Relaxed structures from a DFT study of an O vacancy near the interface of amorphous HfO2 on amorphous InGaZn4O7

They can include metastable forms and reference structures, such as a clean host or a free molecule. Learned potentials proposed many of the starting structures, and made any amorphous part.

A reaction's end (Ga11H2Hf40In11O156Zn44), relaxed in r2SCAN:
264
Lattice="11 0 0 0 11 0 0 0 26.5684" pbc="T T T"
O 4.344 8.618 0.115
O 10.992 7.026 0.441
O 3.035 6.39 0.616
O 9.738 9.433 0.793
O 6.731 8.953 0.949
In 1.458 2.451 0.961
Zn 7.379 7.112 1.078
Zn 0.109 10.762 1.134
O 1.916 9.959 1.168
O 6.206 5.568 1.276
Zn 5.898 1.827 1.532
O 1.242 4.432 1.515
Zn 2.893 8.315 1.469
In 8.008 10.466 1.586
O 5.209 10.996 1.556
Zn 4.453 5.946 1.997
Zn 3.335 0.016 2.144
O 10.839 1.513 2.084
Zn 10.185 7.837 2.123
O 7.802 1.424 2.244
O 2.631 1.791 2.541
O 5.356 3.316 2.585
O 8.899 4.111 2.649
Zn 5.563 9.08 2.62
Zn 6.928 4.388 2.689
O 8.44 7.233 2.727
Ga 9.271 2.347 2.809
O 4.225 7.759 2.852
Zn 1.444 5.162 3.261
O 3.427 5.394 3.598
O 0.103 6.533 3.583
O 7.067 9.952 3.579
Zn 0.963 1.825 3.79
In 3.725 3.205 3.801
O 10.27 9.193 3.836
O 4.001 10.505 3.97
In 9.042 5.71 4.108
Zn 5.787 0.229 4.384
O 1.694 3.519 4.448
O 9.929 1.872 4.535
O 2.18 8.35 4.503
Zn 8.25 8.739 4.515
O 7.097 4.874 4.605
Ga 3.581 6.998 4.633
Ga 0.391 7.97 4.729
Zn 10.149 10.932 4.717
O 5.045 2.029 5.017
O 1.264 0.269 5.103
Ga 2.741 10.005 5.161
Zn 6.388 3.346 5.468
O 8.293 7.192 5.642
O 5.069 7.376 5.651
O 10.071 4.965 5.841
Zn 1.058 4.681 5.942
Zn 9.562 3.078 6.125
Zn 6.532 6.131 6.082
O 8.889 10.331 6.072
O 2.412 6.101 6.213
O 6.009 10.826 6.376
O 0.106 7.933 6.543
Ga 1.176 1.337 6.658
O 7.773 2.398 6.721
Zn 5.377 8.96 6.704
Zn 4.683 1.302 6.77
Ga 7.703 0.48 6.904
O 0.456 2.989 6.939
O 5.349 4.48 6.85
O 3.288 9.445 6.868
In 9.479 6.559 7.309
O 2.854 1.095 7.387
Zn 10.22 9.553 7.356
Zn 3.713 5.276 7.463
Zn 2.001 7.666 7.521
O 0.061 0.31 7.715
O 7.645 5.506 7.921
O 6.36 8.318 8.311
In 6.605 3.623 8.384
O 5.22 2.006 8.516
Ga 2.675 10.438 8.451
O 7.728 0.256 8.727
Zn 0.635 3.868 8.729
O 10.686 5.558 8.747
O 9.415 8.377 8.743
O 3.47 6.885 8.817
O 1.457 9.08 8.835
O 2.599 4.135 8.855
Zn 3.313 2.352 9.199
Zn 4.636 8.337 9.37
Zn 5.787 0.493 9.549
Ga 0.242 0.915 9.457
In 6.727 6.428 9.549
O 4.216 10.234 9.571
O 2.051 0.757 9.823
In 7.718 9.32 9.769
O 10.724 2.59 9.889
O 5.32 4.895 10.017
In 10.928 8.907 10.282
Zn 8.272 1.374 10.388
O 7.359 3.124 10.417
In 3.26 5.485 10.414
O 10.126 10.856 10.412
Ga 10.267 5.886 10.478
O 6.059 7.989 10.814
O 8.407 6.115 10.877
O 4.004 2.142 11.07
O 0.522 7.091 11.111
O 6.924 10.979 11.078
Zn 5.547 3.362 11.324
In 3.361 0.014 11.478
O 8.914 8.854 11.526
Zn 8.386 4.27 11.642
Zn 10.793 2.631 11.841
O 10.385 4.55 11.781
O 1.62 9.814 11.942
O 2.232 4.606 12.105
O 3.696 6.87 12.116
Zn 2.068 7.955 12.132
Zn 9.342 10.632 12.219
O 9.085 1.622 12.272
Zn 2.713 2.693 12.466
Zn 8.223 7.351 12.511
Ga 5.162 7.96 12.455
O 4.667 9.729 12.584
Zn 6.333 10.78 12.89
Zn 0.569 5.523 13.049
O 5.126 4.03 13.146
O 0.976 1.828 13.191
O 3.695 0.973 13.46
Zn 3.512 5.221 13.523
O 6.447 7.061 13.458
O 8.161 4.14 13.607
Zn 1.031 10.839 13.55
O 6.518 1.617 13.73
Ga 8.231 2.296 13.795
O 9.511 6.681 13.843
O 1.326 7.256 13.79
O 10.17 10.072 13.908
Zn 6.43 5.079 14.055
Zn 10.637 8.195 14.239
O 7.016 9.658 14.338
O 2.98 3.264 14.482
Hf 4.821 2.266 14.639
Zn 4.032 10.34 14.618
O 10.987 4.362 14.707
O 4.386 8.365 14.854
O 9.207 1.535 15.142
Hf 1.141 2.8 15.1
O 2.061 10.023 15.052
Hf 9.258 5.297 15.308
O 3.104 5.909 15.335
Hf 8.628 10.415 15.329
Hf 2.488 7.843 15.431
Hf 6.412 7.874 15.525
O 7.251 5.939 15.657
O 4.747 0.75 16.022
O 5.267 3.822 15.955
O 8.426 8.361 15.969
O 0.507 8.175 16.11
O 0.672 1.279 16.259
O 8.251 3.812 16.293
O 7.503 0.508 16.621
O 10.001 10.149 16.758
O 2.012 3.421 16.89
Hf 3.559 4.723 16.912
Hf 1.115 10.347 16.925
O 5.296 6.511 17.028
O 5.837 9.078 17.05
O 9.818 6.056 17.105
Hf 8.807 2.096 17.197
Hf 9.916 8.061 17.348
O 2.731 8.679 17.312
Hf 6.669 4.705 17.428
Hf 5.777 0.045 17.642
O 10.358 3.526 18.032
O 2.015 0.502 18.259
O 2.956 6.077 18.266
Hf 4.375 7.855 18.257
Hf 1.01 2.207 18.401
O 7.311 2.81 18.367
O 10.104 1.092 18.46
O 4.92 4.225 18.455
O 8.502 8.58 18.739
O 0.124 9.357 18.684
O 7.761 5.759 18.829
O 4.598 9.845 18.927
O 7.353 0.193 19.084
O 5.006 1.466 19.168
Hf 9.663 5.044 19.19
O 2.303 3.613 19.393
O 0.394 6.767 19.373
Hf 9.183 10.507 19.392
O 5.726 7.418 19.802
Hf 4.226 3.198 20.045
Hf 1.92 5.535 20.023
Hf 1.243 8.618 20.151
O 2.992 7.573 20.31
Hf 7.754 7.611 20.311
H 0.123 0.273 20.443
Hf 7.233 1.946 20.383
O 8.737 3.539 20.383
O 0.732 1.782 20.519
Hf 4.279 10.945 20.491
O 0.04 4.524 20.714
O 2.288 10.299 20.71
H 10.9 10.551 20.683
O 8.988 0.958 20.901
O 9.152 6.373 20.983
O 5.926 3.424 21.092
O 8.876 9.315 21.08
O 3.635 5.032 21.173
O 3.444 1.659 21.333
O 6.075 0.487 21.403
Hf 10.13 2.587 21.469
Hf 4.761 7.397 21.606
O 0.294 8.575 21.905
O 4.596 9.436 21.866
Hf 1.81 0.74 22.108
O 6.776 8.207 22.116
O 1.399 6.093 22.174
Hf 10.309 5.683 22.487
O 5.935 5.972 22.511
O 7.722 2.468 22.652
Hf 9.757 9.932 22.847
O 10.882 0.98 22.888
Hf 6.23 10.169 22.901
O 1.719 3.288 22.977
Hf 6.539 4.084 22.976
O 10.255 3.776 23.134
Hf 2.941 4.747 23.098
O 3.565 7.233 23.276
O 2.11 9.895 23.274
Hf 1.575 7.887 23.43
O 8.1 10.868 23.444
O 8.318 5.469 23.483
O 4.602 3.581 23.668
O 8.844 8.357 23.764
Hf 7.147 7.134 24.031
O 2.283 1.156 24.064
O 10.934 6.777 24.225
O 5.617 0.625 24.261
Hf 0.53 2.445 24.549
O 5.924 8.848 24.545
Hf 7.729 1.503 24.646
O 10.898 9.61 24.605
O 2.464 5.67 24.82
Zn 9.115 4.148 24.902
Hf 4.017 2.031 24.989
O 9.54 2.022 25.038
O 7.194 3.549 24.965
O 5.634 6.094 25.142
O 2.13 8.326 25.321
Hf 1.928 10.415 25.278
Hf 3.937 7.147 25.434
Hf 9.918 8.081 25.585
O 2.358 3.051 25.738
O 10.937 4.143 25.651
O 3.709 0.166 25.908
O 8.205 7.065 25.851
O 0.755 0.91 26.119
O 7.329 0.297 26.248
Hf 5.541 10.183 26.179
Zn 5.96 4.445 26.264
O 5.169 2.653 26.438
Hf 1.185 5.539 26.437

A reaction's end (Ga11H2Hf40In11O156Zn44), relaxed in r2SCAN:
264
Lattice="11 0 0 0 11 0 0 0 26.5684" pbc="T T T"
O 4.397 8.58 0.112
O 10.919 7.107 0.51
O 2.967 6.41 0.673
O 9.734 9.497 0.815
In 1.475 2.502 0.884
O 6.77 8.954 0.927
Zn 7.364 7.103 1.084
Zn 0.168 10.774 1.069
O 6.203 5.54 1.317
Zn 2.871 8.333 1.43
Zn 5.906 1.787 1.48
O 1.236 4.47 1.488
O 1.883 9.943 1.461
O 5.191 10.968 1.535
In 8.006 10.493 1.574
O 10.868 1.554 2.05
Zn 4.45 5.992 1.982
Zn 3.339 0.042 2.146
Zn 10.164 7.916 2.131
O 7.816 1.429 2.299
O 2.639 1.843 2.5
Zn 5.547 9.13 2.517
O 5.423 3.241 2.635
O 8.914 4.119 2.682
Zn 6.945 4.371 2.705
Ga 9.306 2.354 2.781
O 8.434 7.253 2.769
O 4.243 7.788 2.868
Zn 1.476 5.176 3.219
O 3.455 5.413 3.619
O 0.12 6.516 3.641
O 7.058 9.956 3.579
Zn 0.991 1.835 3.737
In 3.738 3.209 3.761
O 10.259 9.187 3.883
O 3.998 10.569 4.009
In 9.06 5.715 4.116
Zn 5.794 0.23 4.384
Zn 8.218 8.685 4.437
O 9.957 1.879 4.527
O 1.72 3.525 4.45
O 7.11 4.88 4.634
Ga 3.622 7.047 4.601
O 2.194 8.356 4.571
Ga 0.401 7.97 4.749
Zn 10.134 10.941 4.717
O 5.029 2.049 5.048
O 1.272 0.295 5.102
Ga 2.743 10.032 5.17
Zn 6.365 3.36 5.465
O 8.282 7.204 5.662
O 5.055 7.383 5.708
Zn 1.051 4.696 5.921
O 10.056 4.968 5.862
Zn 9.561 3.077 6.108
Zn 6.534 6.144 6.091
O 8.9 10.397 6.11
O 2.383 6.101 6.265
O 6.016 10.842 6.385
Ga 1.178 1.356 6.648
O 0.089 7.95 6.559
O 7.769 2.425 6.736
Zn 5.37 8.984 6.742
Zn 4.677 1.292 6.778
Ga 7.694 0.506 6.941
O 0.461 3.003 6.93
O 5.347 4.504 6.87
O 3.301 9.498 6.886
In 9.468 6.586 7.319
O 2.85 1.138 7.405
Zn 10.204 9.573 7.372
Zn 3.713 5.308 7.477
Zn 1.992 7.674 7.54
O 0.093 0.313 7.716
O 7.625 5.537 7.957
O 6.349 8.353 8.349
In 6.585 3.657 8.406
O 5.231 2.023 8.505
Ga 2.663 10.468 8.467
Zn 0.644 3.896 8.72
O 10.688 5.581 8.722
O 7.704 0.277 8.755
O 3.497 6.913 8.839
O 9.404 8.402 8.757
O 1.455 9.099 8.828
O 2.607 4.161 8.88
Zn 3.316 2.371 9.202
Ga 0.233 0.94 9.452
Zn 4.633 8.374 9.454
Zn 5.746 0.555 9.632
In 6.723 6.476 9.587
O 4.193 10.265 9.594
O 2.038 0.786 9.834
O 10.676 2.614 9.818
In 7.71 9.356 9.809
O 5.344 4.906 10.021
In 10.95 8.962 10.315
Zn 8.27 1.354 10.435
O 7.36 3.121 10.395
In 3.288 5.527 10.444
O 10.103 10.898 10.409
Ga 10.277 5.931 10.454
O 8.422 6.138 10.854
O 6.05 8.01 10.858
O 4.061 2.119 11.036
O 0.537 7.12 11.064
O 6.899 10.993 11.102
Zn 5.563 3.368 11.355
In 3.313 0.002 11.527
O 8.945 8.89 11.515
Zn 8.402 4.28 11.607
O 10.399 4.562 11.708
Zn 10.75 2.639 11.781
O 1.566 9.803 11.918
O 2.267 4.613 12.063
O 3.699 6.912 12.087
Zn 2.048 7.963 12.174
O 9.069 1.601 12.3
Zn 9.422 10.635 12.288
Zn 2.715 2.683 12.386
Zn 8.284 7.393 12.517
Ga 5.151 7.972 12.578
O 4.704 9.767 12.581
O 0.997 1.823 12.975
Zn 6.375 10.798 12.954
Zn 0.544 5.459 13.055
O 5.109 4.036 13.153
O 6.548 7.062 13.408
O 3.678 0.962 13.451
O 8.141 4.109 13.525
Zn 3.442 5.135 13.616
Zn 1.038 10.875 13.691
O 6.504 1.642 13.769
O 9.55 6.651 13.815
O 1.369 7.125 13.778
Ga 8.239 2.277 13.858
Zn 6.445 5.115 13.946
O 10.202 9.979 13.943
Zn 10.704 8.11 14.335
O 7.151 9.639 14.324
O 2.913 3.226 14.378
O 10.911 4.252 14.606
Zn 4.067 10.288 14.59
Hf 4.771 2.271 14.662
O 4.51 8.217 14.695
O 2.177 9.752 14.869
Hf 1.107 2.684 14.996
O 9.283 1.53 15.174
Hf 9.237 5.249 15.264
O 3.083 5.776 15.443
Hf 2.582 7.742 15.393
Hf 8.746 10.304 15.439
Hf 6.519 7.864 15.527
O 0.903 0.845 15.621
O 7.226 5.896 15.577
O 4.743 0.712 15.996
O 5.068 3.783 16.036
O 0.62 8.025 16.14
O 8.49 8.315 16.076
O 8.144 3.761 16.179
O 7.548 0.461 16.609
O 1.85 3.298 16.807
O 10.15 10.008 16.864
Hf 1.272 10.25 16.877
O 9.746 5.993 17.026
O 5.384 6.598 17.009
O 5.865 9.129 17.005
Hf 3.366 4.659 17.13
O 2.906 8.786 17.145
Hf 8.735 2.123 17.195
Hf 6.593 4.727 17.355
Hf 10.161 7.921 17.54
Hf 5.796 0.098 17.646
O 10.275 3.524 17.976
O 1.909 0.682 18.076
Hf 4.456 7.95 18.174
O 10.113 1.089 18.343
O 7.243 2.851 18.324
O 2.952 6.263 18.324
Hf 0.91 2.305 18.519
O 4.893 4.321 18.485
O 0.488 9.273 18.709
O 7.683 5.79 18.755
O 8.713 8.569 18.888
O 4.68 9.909 18.958
O 7.39 0.249 19.07
O 0.123 6.605 19.109
O 5.058 1.522 19.186
O 2.318 3.823 19.223
Hf 9.582 5.064 19.151
Hf 9.233 10.551 19.373
O 5.579 7.376 19.817
Hf 4.227 3.291 20.08
Hf 1.768 5.713 20.062
O 8.711 3.504 20.323
Hf 7.614 7.594 20.275
Hf 7.26 1.946 20.374
O 0.666 1.974 20.525
Hf 4.391 0.028 20.561
O 2.633 7.622 20.634
Hf 1.145 9.045 20.56
O 2.405 10.555 20.621
O 10.944 4.64 20.739
H 10.257 9.63 20.679
O 9.099 0.919 20.888
O 8.972 6.367 20.969
O 5.954 3.425 21.081
O 3.57 5.072 21.183
O 8.14 9.467 21.245
O 3.466 1.784 21.27
O 6.148 0.553 21.493
Hf 10.042 2.7 21.592
Hf 4.643 7.29 21.656
H 0.448 10.452 21.733
O 4.719 9.401 21.793
Hf 1.708 0.953 21.987
O 0.036 8.074 22.092
O 6.641 7.876 22.166
O 1.381 5.926 22.311
Hf 10.218 5.882 22.502
O 7.883 2.496 22.612
O 5.701 5.796 22.642
Hf 9.77 9.855 22.647
Hf 6.542 9.953 22.678
O 1.723 3.176 22.916
O 10.849 1.226 22.967
Hf 6.525 4.02 22.985
Hf 2.927 4.645 23.122
O 2.067 9.63 23.134
O 10.292 3.948 23.201
O 3.598 7.239 23.397
O 8.236 5.431 23.474
Hf 1.571 7.707 23.501
O 8.238 10.835 23.531
O 4.589 3.452 23.647
O 8.835 8.226 23.678
O 2.35 1.028 23.929
Hf 7.093 7.043 24.084
O 5.697 0.615 24.289
O 10.926 6.684 24.454
O 6.066 8.885 24.493
O 10.836 9.63 24.53
Hf 7.75 1.44 24.641
Hf 0.513 2.439 24.561
O 2.432 5.633 24.84
Hf 4.065 1.885 24.932
Zn 9.111 4.109 24.893
O 7.152 3.496 24.962
O 9.526 2.071 25.128
Hf 1.879 10.354 25.055
O 5.611 6.079 25.267
O 2.076 8.304 25.397
Hf 3.905 7.095 25.496
O 2.375 2.948 25.635
Hf 9.874 8.123 25.552
O 10.941 4.107 25.747
O 3.675 0.014 25.834
O 8.194 7.065 25.876
O 0.807 0.854 26.07
Hf 5.568 10.161 26.066
O 7.311 0.342 26.305
Zn 5.922 4.377 26.28
Hf 1.071 5.628 26.404
O 5.085 2.62 26.463
